Relaxed structures: P63/mmc Ti(0001) on P-3m1 ZrTe2(0001)

13 cells of Ti(0001) on 7 of ZrTe2(0001), with [2-750] along [5-4-10]; the film is strained by −0.1% and −0.1% in the plane and +0.1% along its normal. The learned potential PET-MAD placed the film on the substrate, for up to three pairs of terminations. DFT then relaxed up to 6 Å on each side of the interface, with the rest of the substrate held and the rest of the film rigid, and the same atoms of each slab alone.

The interface (Te28Ti65Zr14), relaxed in r2SCAN+rVV10:
107
Lattice="-1.9943 10.3625 0 -7.977 -6.9083 0 0 0 35.84" pbc="T T F"
Te -7.983 -2.308 7.132
Te -3.995 -2.308 7.132
Te -5.989 1.147 7.132
Te -2.001 1.147 7.132
Te -7.983 4.601 7.132
Te -3.995 4.601 7.132
Te -2.001 8.055 7.132
Zr -5.996 -3.469 8.9
Zr -7.99 -0.015 8.9
Zr -4.002 -0.015 8.9
Zr -5.996 3.439 8.9
Zr -2.007 3.439 8.9
Zr -4.002 6.893 8.9
Zr -2.007 10.347 8.9
Te -7.989 -4.609 10.662
Te -5.995 -1.155 10.662
Te -2.006 -1.155 10.662
Te -7.989 2.299 10.662
Te -4 2.299 10.662
Te -5.995 5.753 10.662
Te -2.006 5.753 10.662
Te -3.922 -2.412 13.802
Te -8.121 -2.323 13.776
Te -5.974 1.271 13.774
Te -4.012 4.592 13.829
Te -1.923 1.187 13.914
Te -8.027 4.514 13.896
Te -2.09 8.143 13.933
Zr -6.084 -3.438 15.39
Zr -4.005 -0.061 15.355
Zr -7.955 0.045 15.389
Zr -2.133 3.522 15.712
Zr -5.922 3.575 15.683
Zr -3.934 6.731 15.718
Zr -0.014 0.058 15.803
Te -5.989 -1.146 17.181
Te -2.212 -1.248 17.415
Te -4.078 2.086 17.419
Te -7.819 2.195 17.425
Te -1.762 5.827 17.448
Te -6.164 5.936 17.434
Te -7.977 -4.362 17.453
Ti -3.999 4.605 19.059
Ti -6.07 -2.896 19.372
Ti -4.419 -0.328 19.366
Ti -7.46 -0.184 19.358
Ti -2.644 2.056 19.738
Ti -5.783 2.289 19.67
Ti -1.098 4.248 19.688
Ti -5.114 7.32 19.664
Ti -6.873 4.739 19.767
Ti -2.443 7.041 19.78
Ti -7.764 -5.322 19.946
Ti -1.474 -0.591 19.904
Ti -8.714 2.483 19.933
Ti -7.465 -1.868 21.749
Ti -4.619 -2.058 21.752
Ti -5.888 0.498 21.753
Ti -4.182 3.014 21.773
Ti -2.529 5.244 21.803
Ti -5.28 5.576 21.778
Ti -6.2 -4.4 21.869
Ti -3.052 0.309 21.857
Ti -8.706 0.667 21.869
Ti -1.234 2.651 21.995
Ti -7.081 3.205 21.999
Ti -3.688 7.998 21.989
Ti -0.013 -0.001 22.112
Ti -7.827 -5.224 24.209
Ti -6.139 -2.832 24.209
Ti -1.537 -0.707 24.209
Ti -4.452 -0.441 24.209
Ti -7.367 -0.175 24.209
Ti -2.764 1.95 24.209
Ti -5.679 2.216 24.209
Ti -8.594 2.482 24.209
Ti -1.077 4.342 24.209
Ti -3.992 4.607 24.209
Ti -6.906 4.873 24.209
Ti -2.304 6.999 24.209
Ti -5.219 7.264 24.209
Ti -6.293 -4.516 26.57
Ti -4.606 -2.124 26.57
Ti -7.521 -1.859 26.57
Ti -0.004 0.001 26.57
Ti -2.918 0.267 26.57
Ti -5.833 0.533 26.57
Ti -8.748 0.798 26.57
Ti -1.231 2.658 26.57
Ti -4.146 2.924 26.57
Ti -7.06 3.19 26.57
Ti -2.458 5.315 26.57
Ti -5.373 5.581 26.57
Ti -3.686 7.972 26.57
Ti -7.838 -5.222 28.742
Ti -6.15 -2.831 28.742
Ti -1.548 -0.705 28.742
Ti -4.463 -0.44 28.742
Ti -7.377 -0.174 28.742
Ti -2.775 1.952 28.742
Ti -5.69 2.217 28.742
Ti -8.604 2.483 28.742
Ti -1.088 4.343 28.742
Ti -4.002 4.609 28.742
Ti -6.917 4.874 28.742
Ti -2.315 7 28.742
Ti -5.23 7.266 28.742

The strained slab of P63/mmc Ti(0001) alone (Ti65), relaxed in r2SCAN+rVV10:
65
Lattice="-1.9943 10.3625 0 -7.977 -6.9083 0 0 0 22.4" pbc="T T F"
Ti -7.827 -5.208 6.689
Ti -6.141 -2.817 6.688
Ti -1.54 -0.689 6.687
Ti -4.45 -0.426 6.692
Ti -7.369 -0.159 6.688
Ti -2.766 1.964 6.689
Ti -5.681 2.231 6.689
Ti -8.595 2.496 6.689
Ti -1.078 4.357 6.69
Ti -3.994 4.622 6.688
Ti -6.908 4.89 6.691
Ti -2.305 7.015 6.691
Ti -5.22 7.278 6.689
Ti -7.977 -6.895 8.838
Ti -6.291 -4.501 8.841
Ti -4.603 -2.113 8.839
Ti -7.517 -1.844 8.839
Ti -2.914 0.281 8.843
Ti -5.83 0.546 8.839
Ti -8.743 0.812 8.841
Ti -1.228 2.672 8.839
Ti -4.142 2.937 8.839
Ti -7.058 3.204 8.839
Ti -2.456 5.329 8.839
Ti -5.368 5.594 8.841
Ti -3.683 7.988 8.838
Ti -7.829 -5.22 11.202
Ti -6.142 -2.828 11.202
Ti -1.54 -0.703 11.202
Ti -4.454 -0.437 11.202
Ti -7.369 -0.171 11.202
Ti -2.767 1.954 11.202
Ti -5.682 2.22 11.202
Ti -8.596 2.486 11.202
Ti -1.079 4.346 11.202
Ti -3.994 4.611 11.202
Ti -6.909 4.877 11.202
Ti -2.307 7.003 11.202
Ti -5.221 7.268 11.202
Ti -6.296 -4.512 13.563
Ti -4.608 -2.12 13.563
Ti -7.523 -1.855 13.563
Ti -0.006 0.005 13.563
Ti -2.921 0.271 13.563
Ti -5.835 0.537 13.563
Ti -8.75 0.802 13.563
Ti -1.233 2.662 13.563
Ti -4.148 2.928 13.563
Ti -7.063 3.194 13.563
Ti -2.461 5.319 13.563
Ti -5.375 5.585 13.563
Ti -3.688 7.976 13.563
Ti -7.84 -5.218 15.735
Ti -6.152 -2.827 15.735
Ti -1.55 -0.701 15.735
Ti -4.465 -0.435 15.735
Ti -7.38 -0.17 15.735
Ti -2.778 1.956 15.735
Ti -5.692 2.222 15.735
Ti -8.607 2.487 15.735
Ti -1.09 4.347 15.735
Ti -4.005 4.613 15.735
Ti -6.919 4.879 15.735
Ti -2.317 7.004 15.735
Ti -5.232 7.27 15.735
